Relaxed structures from a DFT study of an O vacancy holding one H in amorphous Ga-Zn oxide (Ga:Zn = 5:1)

They can include metastable forms and reference structures, such as a clean host or a free molecule. Learned potentials proposed many of the starting structures, and made any amorphous part.

A periodic cell (Ga60HO101Zn12, charge -1), relaxed in HSE06:
174
Lattice="12.8269 0 0 0 12.8269 0 0 0 12.8269" pbc="T T T"
O 8.569 0.982 0.019
O 5.416 6.123 0.114
O 8.118 5.139 0.227
Ga 5.178 12.791 0.164
Ga 1.501 4.073 0.278
O 2.376 8.94 0.432
Ga 8.45 9.048 0.417
O 6.656 2.849 0.678
Ga 6.337 4.678 0.768
O 10.265 8.857 0.76
Ga 3.777 10.067 0.805
O 11.156 0.942 0.881
O 12.571 4.885 0.928
Ga 1.162 12.095 0.887
O 12.711 7.625 1.101
O 0.077 10.507 1.191
O 4.073 0.929 1.326
Ga 0.307 1.519 1.254
Ga 3.701 2.665 1.32
O 2.218 5.607 1.317
Ga 5.667 7.736 1.29
Ga 10.996 10.53 1.355
O 6.475 12.465 1.414
Ga 1.023 8.992 1.651
O 9.242 11.194 1.683
O 2.715 11.407 1.657
O 7.411 8.284 1.781
Zn 7.292 1.36 1.897
O 1.957 2.976 1.874
Ga 8.821 4.733 1.883
Ga 0.635 6.244 2.065
O 4.7 3.996 2.223
O 4.896 9.536 2.218
Ga 11.473 4.265 2.292
O 10.195 5.868 2.301
Ga 10.584 1.535 2.519
O 7.114 4.981 2.55
Ga 3.578 5.53 2.506
O 12.248 2.59 2.564
O 9.788 3.307 2.557
O 4.756 6.881 2.648
Zn 5.83 11.225 2.749
Zn 3.307 0.042 3.012
O 1.515 7.805 3.051
O 8.926 0.782 3.154
O 11.421 10.597 3.238
Ga 8.888 11.753 3.378
H 1.218 12.081 3.386
O 12.486 5.455 3.497
Ga 7.721 8.841 3.533
O 6.88 2.289 3.605
Ga 6.059 3.904 3.619
O 7.406 10.666 3.711
Zn 1.82 3.258 3.837
Ga 10.601 6.786 3.832
Zn 4.627 8.463 3.823
O 11.549 0.56 3.906
Ga 12.603 11.851 3.91
O 9.395 8.284 4.015
O 4.53 11.796 4.06
O 2.954 1.671 4.228
O 2.911 5.045 4.178
O 11.863 8.077 4.214
Ga 10.692 9.557 4.642
Ga 8.351 1.861 4.747
Ga 0.76 7.719 4.742
O 6.439 8.211 4.655
O 9.606 11.11 4.949
Ga 11.925 1.919 5.093
O 0.301 3.293 5.07
O 5.536 4.764 5.191
O 10.543 5.635 5.321
O 3.649 7.709 5.253
O 10.13 2.504 5.357
Ga 12.379 4.965 5.521
Ga 3.948 5.876 5.462
O 0.071 11.436 5.662
Ga 4.916 11.766 5.811
O 8.263 0.351 5.866
O 1.345 9.039 5.907
Ga 3.43 1.64 5.972
O 0.688 6.351 5.986
O 7.488 2.905 6.105
Ga 8.272 11.135 6.253
O 4.952 0.709 6.377
Ga 7.031 7.965 6.363
O 11.173 9.518 6.443
O 7.7 6.215 6.476
Ga 3.103 8.964 6.528
Ga 6.878 4.532 6.589
O 11.982 0.96 6.696
O 8.402 9.153 6.679
O 6.484 11.181 6.662
O 4.037 10.473 6.772
Zn 10.168 0.217 6.923
Zn 6.785 1.213 6.942
Ga 9.538 5.895 6.887
Ga 0.61 12.678 6.913
O 2.109 0.849 7.027
Ga 0.09 9.962 6.964
Ga 10.153 3.052 7.128
O 3.241 3.029 7.231
O 11.751 4.093 7.207
O 4.101 5.931 7.295
O 5.736 8.426 7.584
Ga 9.968 8.772 7.622
O 9.305 11.552 7.747
O 9.055 4.348 7.779
Zn 1.025 7.239 7.791
O 10.281 7.057 7.961
O 0.956 11.269 8.013
Ga 4.137 4.315 8.108
O 2.844 8.097 8.124
O 6.019 4.245 8.225
Ga 5.773 10.287 8.166
O 9.853 1.657 8.264
O 12.774 8.737 8.403
Ga 2.312 1.834 8.632
Ga 4.508 7.507 8.634
O 6.993 0.967 8.806
Ga 12.61 4.276 8.824
O 0.955 5.68 8.872
O 4.796 11.512 9.242
O 0.9 2.898 9.364
O 10.029 9.418 9.394
O 7.234 10.122 9.351
Ga 8.874 10.895 9.408
Ga 8.661 1.045 9.517
O 1.377 0.545 9.717
Zn 5.357 0.477 9.662
O 3.87 1.793 9.687
Zn 9.458 4.059 9.754
O 3.439 4.461 9.82
Ga 11.827 9.335 9.83
Ga 6.485 4.981 9.879
Ga 1.123 11.559 9.893
O 5.365 6.446 9.954
O 12.107 11.15 9.994
O 11.328 4.251 10.122
O 4.854 8.898 10.11
O 8.194 5.455 10.214
Ga 2.023 5.562 10.342
O 2.24 10.249 10.507
O 9.01 12.341 10.519
Ga 4.034 10.508 10.55
O 8.661 2.469 10.745
Ga 0.372 1.718 10.777
Ga 4.184 3.114 10.911
O 11.408 1.13 10.98
O 5.969 3.64 11.039
O 2.817 7.062 11.033
Zn 6.745 9.239 11.005
O 12.497 8.516 11.314
Ga 4.604 7.214 11.513
Zn 1.654 8.617 11.452
Ga 11.725 12.183 11.469
O 5.812 0.932 11.569
O 0.833 4.971 11.574
Ga 7.144 2.217 11.844
Ga 8.758 6.262 11.756
O 8.007 7.904 11.847
Ga 11.728 4.733 11.923
O 10.622 6.334 11.943
O 0.701 12.241 11.894
Ga 10.227 1.877 12.315
O 7.739 10.473 12.335
O 4.404 11.242 12.265
O 0.621 2.456 12.444
O 3.348 3.433 12.494
O 10.567 11.294 12.473
Ga 11.447 7.799 12.644
O 5.09 8.629 12.615
Ga 8.786 11.955 12.644
O 10.508 3.606 12.707

A periodic cell (Ga60O102Zn12), relaxed in r2SCAN:
174
Lattice="12.8269 0 0 0 12.8269 0 0 0 12.8269" pbc="T T T"
O 5.347 6.083 0.118
O 8.082 5.135 0.215
Ga 5.054 12.781 0.218
Ga 1.525 4.062 0.304
O 2.406 8.812 0.329
Ga 8.425 9.022 0.425
Ga 6.294 4.594 0.624
O 6.666 2.781 0.728
O 10.245 8.837 0.773
Ga 3.842 9.893 0.81
Ga 1.284 11.758 0.784
O 11.207 1.033 0.914
O 12.508 4.819 0.998
O 0.066 10.329 0.961
O 12.704 7.574 1.131
O 3.785 0.751 1.343
Ga 5.703 7.628 1.333
Ga 11.014 10.497 1.31
Ga 0.162 1.772 1.392
O 2.193 5.557 1.351
Ga 3.559 2.517 1.475
O 6.362 12.488 1.469
Ga 1.1 8.913 1.614
O 9.307 11.245 1.665
O 7.439 8.218 1.803
O 2.627 11.042 1.786
Ga 8.688 4.817 1.929
Zn 7.065 1.372 2.043
O 1.79 2.924 1.969
O 0.804 0.165 2.134
Ga 0.601 6.187 2.092
O 4.557 3.883 2.316
O 4.944 9.478 2.267
Ga 11.338 4.346 2.379
O 10.102 5.916 2.37
Ga 10.387 1.592 2.471
O 9.642 3.364 2.537
O 6.948 5.01 2.487
Ga 3.548 5.493 2.55
O 4.734 6.835 2.691
O 12.056 2.663 2.787
Zn 5.708 11.251 2.81
O 1.546 7.745 3.045
O 8.762 0.834 3.09
O 11.639 10.617 3.16
Ga 8.81 11.809 3.326
Zn 2.894 12.694 3.281
Ga 7.724 8.869 3.543
Ga 12.624 12.139 3.505
Ga 5.955 3.952 3.635
O 12.418 5.515 3.557
O 6.767 2.344 3.719
O 7.361 10.691 3.675
O 11.31 0.534 3.836
Ga 10.604 6.827 3.901
Zn 4.633 8.434 3.854
Zn 1.839 3.307 3.965
O 9.436 8.372 3.991
O 4.403 11.777 4.113
O 2.867 5.074 4.247
O 2.988 1.751 4.276
O 11.872 8.119 4.312
Ga 10.754 9.663 4.558
Ga 0.791 7.696 4.73
O 6.456 8.195 4.665
O 1.193 12.075 4.669
Ga 8.287 1.876 4.766
Ga 11.868 1.94 4.939
O 9.623 11.16 4.854
O 0.293 3.289 5.136
O 10.1 2.485 5.34
O 5.519 4.782 5.264
O 3.639 7.708 5.287
O 10.521 5.625 5.363
Ga 3.929 5.875 5.54
Ga 12.358 4.954 5.599
O 8.008 0.31 5.709
O 1.351 9.115 5.818
Ga 4.897 11.8 5.842
Ga 3.498 1.716 6.009
O 0.691 6.362 6.022
O 7.579 2.93 6.214
Ga 8.249 11.275 6.162
O 4.983 0.74 6.413
O 12.154 0.735 6.414
Ga 7.034 8.006 6.388
O 11.231 9.789 6.416
Ga 0.93 12.644 6.38
Ga 3.109 9.003 6.519
Ga 6.881 4.548 6.648
O 7.698 6.248 6.56
O 8.407 9.228 6.626
O 6.461 11.146 6.649
O 3.989 10.53 6.85
Ga 9.544 5.934 6.947
Zn 6.783 1.224 6.966
Ga 0.113 9.717 7.032
O 2.269 0.787 7.082
Ga 10.075 3.047 7.099
Zn 10.576 0.046 7.162
O 11.744 4.026 7.246
O 3.214 3.062 7.296
O 4.064 5.931 7.386
Ga 9.974 8.886 7.522
O 5.703 8.439 7.592
O 0.854 11.278 7.628
O 9.292 11.621 7.698
O 9.091 4.384 7.848
Zn 1.121 7.103 7.834
O 10.405 7.188 7.827
O 2.816 8.134 8.116
O 9.94 1.591 8.214
Ga 4.138 4.304 8.209
Ga 5.74 10.303 8.163
O 6.023 4.221 8.292
O 0.026 8.643 8.493
Ga 2.35 1.781 8.678
Ga 4.483 7.504 8.655
O 7.012 0.931 8.819
Ga 12.634 4.128 8.862
O 1.009 5.531 8.867
O 10.058 9.483 9.318
O 7.218 10.106 9.339
O 4.791 11.525 9.28
Ga 8.836 10.908 9.355
Ga 8.698 1.04 9.474
O 0.936 2.778 9.487
Ga 1.185 11.479 9.471
O 1.504 0.409 9.746
Zn 5.38 0.477 9.701
O 3.917 1.801 9.733
Zn 9.482 4.065 9.807
O 3.485 4.431 9.944
Ga 6.485 4.977 9.941
Ga 11.807 9.294 9.855
O 5.388 6.466 9.975
O 12.253 11.109 9.97
O 11.348 4.252 10.144
O 8.206 5.467 10.213
O 4.816 8.903 10.162
Ga 2.027 5.502 10.381
O 2.184 10.27 10.407
O 9.037 12.325 10.485
Ga 3.992 10.526 10.571
O 8.662 2.451 10.711
O 11.463 1.074 10.944
Ga 0.501 1.531 10.92
O 2.811 7.062 10.949
Ga 4.221 3.063 11.033
Zn 6.729 9.235 11.004
O 5.996 3.687 11.201
O 12.478 8.474 11.32
Zn 1.632 8.597 11.362
Ga 11.807 12.135 11.441
Ga 4.583 7.22 11.521
O 5.761 0.933 11.633
O 0.829 4.982 11.64
Ga 8.756 6.26 11.764
O 7.993 7.903 11.834
Ga 7.209 2.114 11.911
Ga 11.723 4.708 11.953
O 10.614 6.313 11.976
O 0.671 12.544 12.108
Ga 10.271 1.846 12.245
O 7.728 10.47 12.349
O 4.297 11.212 12.311
O 10.61 11.255 12.41
O 0.633 2.441 12.534
O 3.336 3.344 12.613
Ga 8.826 11.929 12.578
O 10.475 3.574 12.663
Ga 11.444 7.774 12.679
O 5.131 8.595 12.672
O 8.631 0.945 12.79

A periodic cell (Ga60HO101Zn12, charge +1), relaxed in r2SCAN:
174
Lattice="12.8269 0 0 0 12.8269 0 0 0 12.8269" pbc="T T T"
O 5.413 6.054 0.149
Ga 5.129 12.813 0.173
Ga 1.731 4.017 0.316
O 8.167 5.078 0.271
O 2.45 8.921 0.418
Ga 8.46 8.975 0.363
Ga 8.287 11.967 0.408
H 10.797 12.508 0.408
O 6.704 2.814 0.714
O 10.28 8.873 0.681
Ga 12.31 2.297 0.788
Ga 6.33 4.628 0.828
O 10.913 1.008 0.882
O 0.024 10.216 0.917
Ga 3.617 10.242 0.918
O 12.594 4.763 1.002
Ga 0.838 11.979 0.962
O 12.72 7.485 1.12
Ga 5.654 7.833 1.238
O 2.309 5.636 1.256
O 6.603 12.4 1.337
Ga 11.017 10.431 1.428
Ga 3.756 2.572 1.502
O 4.32 0.883 1.564
Ga 1.045 8.856 1.608
O 2.529 11.515 1.735
O 7.42 8.321 1.771
O 9.265 11.211 1.863
O 2.058 3.061 1.976
Ga 8.777 4.905 2.005
Zn 6.942 1.438 2.073
Ga 0.712 6.134 2.065
O 4.884 9.594 2.14
O 4.756 4.029 2.249
O 10.216 5.984 2.379
Ga 11.435 4.402 2.476
Ga 3.617 5.561 2.517
Ga 10.386 1.644 2.575
O 12.115 2.647 2.571
O 9.727 3.438 2.567
O 7.072 5.081 2.61
O 4.753 6.963 2.591
Zn 5.795 11.258 2.828
O 1.571 7.725 3.028
O 8.736 0.872 3.096
O 11.64 10.634 3.204
Ga 12.721 12.248 3.195
Zn 3.001 12.715 3.389
Ga 7.771 8.903 3.524
Ga 8.84 11.884 3.54
O 12.563 5.486 3.567
O 6.744 2.365 3.748
Ga 6.014 4.014 3.7
O 11.354 0.55 3.802
Zn 4.674 8.476 3.815
O 7.388 10.716 3.778
Zn 1.875 3.255 3.905
Ga 10.628 6.88 3.935
O 9.481 8.418 3.977
O 2.955 5.079 4.197
O 4.512 11.739 4.151
O 3.111 1.762 4.269
O 11.916 8.121 4.337
O 1.226 12.251 4.514
O 6.487 8.203 4.608
Ga 10.815 9.697 4.601
Ga 0.833 7.658 4.72
Ga 8.258 1.851 4.799
Ga 11.908 1.817 5.037
O 0.28 3.213 5.031
O 9.679 11.176 4.99
O 3.675 7.719 5.248
O 10.122 2.427 5.316
O 5.55 4.809 5.3
O 10.586 5.588 5.316
Ga 3.934 5.887 5.543
Ga 12.427 4.899 5.575
O 7.962 0.228 5.65
O 1.373 9.105 5.777
Ga 4.943 11.757 5.92
Ga 3.558 1.7 6.018
O 0.759 6.307 5.999
O 7.588 2.879 6.244
Ga 8.218 11.183 6.23
Ga 7.051 7.961 6.336
Ga 0.999 12.561 6.305
O 12.197 0.615 6.441
O 5.027 0.712 6.468
O 7.76 6.211 6.489
Ga 3.127 8.989 6.498
O 11.264 9.757 6.458
Ga 6.921 4.527 6.644
O 8.43 9.171 6.614
O 6.461 11.095 6.784
Ga 9.593 5.907 6.887
O 3.952 10.527 6.867
O 2.294 0.751 7.038
Zn 6.837 1.147 7.021
Ga 0.156 9.656 7.034
Ga 10.14 3.011 7.064
Zn 10.615 12.721 7.137
O 11.818 3.966 7.218
O 3.209 3.055 7.263
O 4.047 5.91 7.385
O 5.739 8.375 7.529
Ga 9.991 8.835 7.523
O 0.891 11.231 7.606
O 9.285 11.553 7.719
O 9.145 4.354 7.795
Zn 1.182 7.02 7.81
O 10.458 7.138 7.789
O 10.034 1.538 8.133
O 2.818 8.097 8.078
Ga 4.148 4.273 8.189
O 6.043 4.235 8.262
Ga 5.728 10.208 8.31
O 0.083 8.554 8.471
Ga 4.498 7.509 8.623
Ga 2.363 1.708 8.652
O 7.159 0.89 8.883
Ga 12.704 4.042 8.851
O 1.064 5.461 8.868
O 10.085 9.372 9.337
O 4.796 11.606 9.284
Ga 8.878 0.979 9.436
Ga 8.912 10.842 9.402
O 0.942 2.659 9.469
O 7.27 10.126 9.451
Ga 1.182 11.407 9.473
Zn 5.434 0.51 9.638
O 3.968 1.821 9.631
Zn 9.56 4.117 9.714
O 1.613 0.307 9.764
O 4.856 9.076 9.844
Ga 11.85 9.155 9.821
Ga 6.521 4.987 9.896
O 12.235 10.997 9.925
O 3.566 4.444 9.953
O 5.447 6.502 9.963
O 11.404 4.308 10.118
O 8.249 5.428 10.219
O 9.551 12.289 10.326
Ga 2.089 5.492 10.371
O 2.201 10.241 10.442
Ga 3.997 10.579 10.55
O 8.789 2.451 10.702
O 11.459 1.154 10.888
Ga 0.557 1.349 10.944
Ga 4.293 3.013 10.984
O 2.864 7.054 10.982
Zn 6.681 9.165 11.026
O 6.077 3.619 11.065
Ga 11.473 12.131 11.149
O 12.536 8.365 11.298
Zn 1.697 8.607 11.429
O 5.712 1.001 11.593
Ga 4.625 7.018 11.566
O 0.942 4.924 11.658
Ga 7.165 2.179 11.847
Ga 8.78 6.203 11.785
O 8.079 7.862 11.789
Ga 11.864 4.75 11.897
Ga 10.07 1.8 12.039
O 10.649 6.233 12.032
O 0.417 12.51 12.066
O 7.812 10.461 12.341
O 4.342 11.258 12.319
O 5.257 8.552 12.398
O 0.874 2.358 12.486
O 8.479 0.892 12.643
O 3.498 3.311 12.597
O 10.934 3.311 12.665
Ga 11.479 7.739 12.668
O 10.659 11.607 12.733

A periodic cell (Ga60HO101Zn12, charge +1), relaxed in HSE06:
174
Lattice="12.8269 0 0 0 12.8269 0 0 0 12.8269" pbc="T T T"
O 5.419 6.056 0.139
Ga 5.165 12.794 0.14
Ga 1.714 4.007 0.324
O 8.179 5.114 0.28
O 2.446 8.962 0.427
Ga 8.475 8.98 0.364
Ga 8.286 11.971 0.416
H 10.8 12.501 0.41
O 6.743 2.846 0.7
O 10.293 8.874 0.685
Ga 12.284 2.3 0.79
Ga 6.353 4.65 0.824
O 10.898 1.012 0.886
Ga 3.605 10.282 0.927
O 12.591 4.746 1.006
O 0.04 10.223 0.961
Ga 0.842 11.995 0.979
O 12.737 7.47 1.094
Ga 5.652 7.851 1.225
O 2.297 5.616 1.273
O 6.607 12.36 1.324
Ga 11.023 10.432 1.434
O 4.525 0.987 1.541
Ga 3.771 2.597 1.472
Ga 1.043 8.838 1.605
O 2.568 11.61 1.717
O 7.414 8.341 1.762
O 9.274 11.221 1.857
O 2.079 3.038 1.974
Ga 8.787 4.899 2.004
Zn 6.725 1.432 2.075
Ga 0.702 6.125 2.065
O 4.865 9.601 2.129
O 4.764 4.045 2.239
O 10.219 5.974 2.392
Ga 11.438 4.393 2.487
Ga 3.62 5.563 2.511
Ga 10.361 1.639 2.573
O 12.106 2.64 2.57
O 9.735 3.44 2.569
O 7.085 5.081 2.608
O 4.745 6.972 2.564
Zn 5.789 11.243 2.832
O 1.551 7.72 3.029
O 8.722 0.87 3.11
O 11.619 10.637 3.213
Ga 12.695 12.241 3.212
Ga 7.774 8.903 3.518
Ga 8.835 11.887 3.531
Zn 2.941 12.662 3.488
O 12.56 5.485 3.565
O 6.721 2.369 3.747
Ga 6.02 4.026 3.691
O 11.347 0.56 3.801
Zn 4.69 8.46 3.81
O 7.39 10.711 3.76
Zn 1.884 3.24 3.906
Ga 10.623 6.875 3.939
O 9.476 8.41 3.976
O 2.972 5.075 4.19
O 4.514 11.735 4.164
O 3.076 1.725 4.309
O 11.906 8.12 4.328
O 1.192 12.217 4.546
O 6.499 8.201 4.605
Ga 10.798 9.692 4.6
Ga 0.814 7.656 4.719
Ga 8.241 1.841 4.782
Ga 11.894 1.829 5.028
O 0.268 3.22 5.02
O 9.66 11.166 4.981
O 3.683 7.72 5.245
O 10.114 2.428 5.321
O 5.558 4.826 5.284
O 10.594 5.595 5.326
Ga 3.941 5.891 5.532
Ga 12.425 4.898 5.58
O 7.959 0.231 5.661
O 1.368 9.088 5.786
Ga 4.945 11.744 5.932
Ga 3.551 1.681 6.047
O 0.749 6.307 5.995
O 7.575 2.889 6.22
Ga 8.22 11.187 6.231
Ga 7.061 7.959 6.331
Ga 0.976 12.574 6.33
O 12.185 0.632 6.433
O 11.262 9.741 6.447
O 5.021 0.695 6.478
O 7.761 6.208 6.484
Ga 3.124 8.978 6.497
Ga 6.916 4.531 6.631
O 8.434 9.166 6.614
O 6.463 11.074 6.777
Ga 9.589 5.904 6.888
O 3.946 10.513 6.857
Zn 6.835 1.161 7.014
Ga 0.151 9.657 7.029
O 2.277 0.751 7.063
Ga 10.149 3.013 7.062
Zn 10.599 12.753 7.145
O 11.827 3.96 7.222
O 3.224 3.037 7.285
O 4.045 5.907 7.368
O 5.755 8.369 7.528
Ga 9.992 8.835 7.521
O 0.867 11.233 7.613
O 9.291 11.548 7.711
O 9.152 4.351 7.787
Zn 1.176 7.015 7.811
O 10.434 7.137 7.797
O 10.027 1.553 8.143
O 2.828 8.08 8.072
Ga 4.146 4.284 8.182
O 6.039 4.251 8.25
Ga 5.753 10.198 8.316
O 0.078 8.556 8.463
Ga 4.51 7.51 8.613
Ga 2.358 1.708 8.673
O 7.165 0.892 8.873
Ga 12.704 4.042 8.858
O 1.057 5.465 8.885
O 10.1 9.382 9.326
O 4.82 11.593 9.283
Ga 8.873 0.981 9.443
O 7.289 10.124 9.449
Ga 8.926 10.846 9.395
O 0.937 2.658 9.478
Ga 1.18 11.408 9.476
Zn 5.44 0.509 9.633
O 3.951 1.803 9.662
Zn 9.557 4.115 9.709
O 1.592 0.307 9.772
O 4.868 9.071 9.837
Ga 11.856 9.159 9.818
O 3.555 4.447 9.939
Ga 6.519 4.984 9.889
O 12.245 10.993 9.946
O 5.436 6.492 9.954
O 11.402 4.309 10.117
O 8.243 5.421 10.23
O 9.565 12.291 10.311
Ga 2.084 5.493 10.384
O 2.215 10.243 10.427
Ga 4.007 10.571 10.537
O 8.789 2.45 10.702
O 11.464 1.147 10.904
Ga 0.553 1.35 10.957
Ga 4.287 3.03 10.971
O 6.07 3.609 11.043
O 2.862 7.046 11.007
Zn 6.71 9.166 11.028
Ga 11.488 12.131 11.162
O 12.535 8.381 11.299
Zn 1.705 8.616 11.431
O 5.753 0.981 11.577
Ga 4.631 7.018 11.558
O 0.938 4.916 11.664
Ga 7.173 2.18 11.848
Ga 8.793 6.209 11.778
O 8.11 7.87 11.789
Ga 11.862 4.743 11.894
Ga 10.066 1.791 12.039
O 10.66 6.235 12.026
O 0.424 12.515 12.083
O 7.84 10.462 12.341
O 4.337 11.262 12.309
O 5.271 8.547 12.382
O 0.856 2.356 12.499
O 8.485 0.875 12.613
O 3.479 3.312 12.578
O 10.926 3.308 12.656
Ga 11.483 7.74 12.662
O 10.684 11.607 12.741

A periodic cell (Ga60HO101Zn12, charge +1), relaxed in r2SCAN:
174
Lattice="12.8269 0 0 0 12.8269 0 0 0 12.8269" pbc="T T T"
O 5.466 6.168 0.037
O 0.818 0.146 0.082
Ga 1.544 4.156 0.133
O 8.128 5.073 0.128
O 4.666 8.553 0.143
Ga 5.31 12.778 0.243
Ga 8.392 9.203 0.498
Ga 6.324 4.665 0.623
O 10.243 8.791 0.583
O 2.09 9.514 0.555
O 12.533 10.749 0.621
O 6.644 2.84 0.66
O 11.216 0.935 0.773
O 12.582 4.932 0.859
Ga 1.386 11.413 0.892
Ga 0.241 1.727 1
Ga 3.866 10.075 1.029
O 12.766 7.685 1.201
Ga 3.676 2.649 1.282
O 2.215 5.504 1.302
Ga 5.68 7.596 1.333
Ga 10.826 10.43 1.287
O 4.278 0.99 1.397
O 6.588 12.412 1.539
O 1.859 2.757 1.761
Ga 8.727 4.699 1.836
O 7.344 8.309 1.806
Zn 7.263 1.386 1.884
O 9.034 10.567 1.912
O 2.827 11.557 1.944
Ga 11.352 4.234 2.066
Ga 0.608 6.153 2.067
Ga 1.038 8.902 2.07
O 4.61 3.981 2.223
O 10.135 5.815 2.19
Ga 10.54 1.526 2.376
O 12.183 2.611 2.438
O 9.669 3.239 2.486
O 7.025 5.021 2.454
Ga 3.522 5.545 2.548
O 4.941 9.657 2.473
O 4.749 6.846 2.725
O 8.939 0.709 3.022
Zn 5.896 11.286 2.96
Zn 3.465 0.186 3.086
O 1.674 7.403 3.121
H 1.111 10.053 3.072
O 11.521 10.4 3.085
Ga 8.816 11.715 3.292
O 12.358 5.361 3.449
Ga 7.761 8.823 3.541
O 6.889 2.326 3.575
Ga 6.01 3.927 3.553
O 11.666 0.594 3.677
Zn 1.82 3.228 3.749
Ga 10.681 6.609 3.76
Zn 4.661 8.442 3.904
O 9.423 8.145 3.963
O 11.966 7.923 4.135
O 7.485 10.682 4.105
O 2.882 4.966 4.202
O 4.639 11.979 4.197
O 2.94 1.691 4.26
Ga 11.737 11.753 4.322
Ga 10.753 9.325 4.47
Ga 8.355 1.9 4.665
O 6.475 8.189 4.666
Ga 0.858 7.582 4.774
O 9.906 11.257 4.791
Ga 11.922 1.955 4.919
O 0.337 3.261 5.002
O 5.545 4.726 5.183
O 10.132 2.492 5.253
O 10.519 5.581 5.319
O 3.672 7.662 5.31
Ga 3.954 5.813 5.447
O 0.288 11.417 5.445
Ga 12.373 4.911 5.491
O 8.221 0.337 5.724
Ga 3.414 1.676 6.004
O 0.681 6.269 6.033
O 1.376 8.945 5.953
Ga 8.203 11.122 6.04
Ga 4.889 11.823 5.951
O 7.591 2.924 6.107
O 11.241 9.523 6.272
O 11.931 0.861 6.438
Ga 7.061 7.993 6.378
O 4.917 0.772 6.52
O 7.69 6.238 6.502
O 8.468 9.191 6.541
Ga 6.899 4.534 6.584
Ga 3.143 8.933 6.579
O 6.477 11.248 6.744
Ga 0.618 12.718 6.737
Zn 10.086 0.273 6.8
Zn 6.784 1.239 6.863
Ga 9.54 5.975 6.871
Ga 0.112 9.962 6.882
O 4.001 10.49 6.871
Ga 10.111 3.11 7.024
O 2.144 0.775 7.083
O 11.764 4.046 7.149
O 3.168 3.042 7.252
O 4.125 5.868 7.283
Ga 10.045 8.885 7.55
O 9.333 11.522 7.51
O 5.739 8.426 7.606
O 9.084 4.413 7.772
Zn 0.965 7.293 7.806
O 10.302 7.16 7.918
O 0.677 11.386 7.99
Ga 4.155 4.254 8.132
O 9.889 1.68 8.153
O 6.044 4.247 8.24
O 2.884 8.078 8.194
Ga 5.776 10.29 8.195
O 12.809 8.861 8.419
Ga 4.529 7.333 8.502
O 6.964 1.127 8.743
Ga 2.349 1.79 8.675
Ga 12.639 4.274 8.754
O 0.971 5.688 8.808
O 0.847 2.805 9.23
O 7.357 10.047 9.196
Ga 8.906 10.978 9.193
O 10.201 9.636 9.291
Ga 8.639 1.215 9.395
O 4.884 11.504 9.35
Zn 5.407 0.505 9.658
O 3.948 1.858 9.664
Zn 9.493 4.216 9.716
O 3.413 4.521 9.818
Ga 1.21 11.563 9.755
Ga 6.51 5.04 9.883
O 5.336 6.473 9.943
Ga 11.935 9.47 9.926
O 1.52 0.522 9.955
O 11.368 4.185 10.084
O 8.21 5.576 10.196
Ga 2.036 5.729 10.291
O 8.882 12.428 10.306
O 5.026 8.96 10.395
O 2.327 10.379 10.597
O 12.429 11.167 10.57
Ga 0.286 1.75 10.675
O 8.733 2.56 10.702
Ga 4.152 10.561 10.735
Ga 4.192 3.195 10.893
Zn 6.957 9.229 10.866
O 11.469 0.976 11.037
O 5.991 3.693 11.073
O 2.796 7.197 11.083
O 12.579 8.399 11.265
O 0.846 5.132 11.509
Ga 4.605 7.382 11.498
O 5.953 0.838 11.577
Zn 1.662 8.738 11.563
Ga 7.189 2.237 11.824
Ga 8.776 6.343 11.788
Ga 11.766 4.742 11.857
O 10.651 6.325 11.916
O 7.943 7.948 11.947
Ga 11.924 12.192 12.114
Ga 10.23 1.906 12.177
Ga 8.616 12.073 12.166
O 0.497 2.697 12.254
O 7.615 10.546 12.258
O 3.331 3.442 12.468
O 4.408 11.275 12.457
O 10.291 11.448 12.546
Ga 11.542 7.768 12.643
O 8.572 1.034 12.742
O 10.595 3.589 12.753
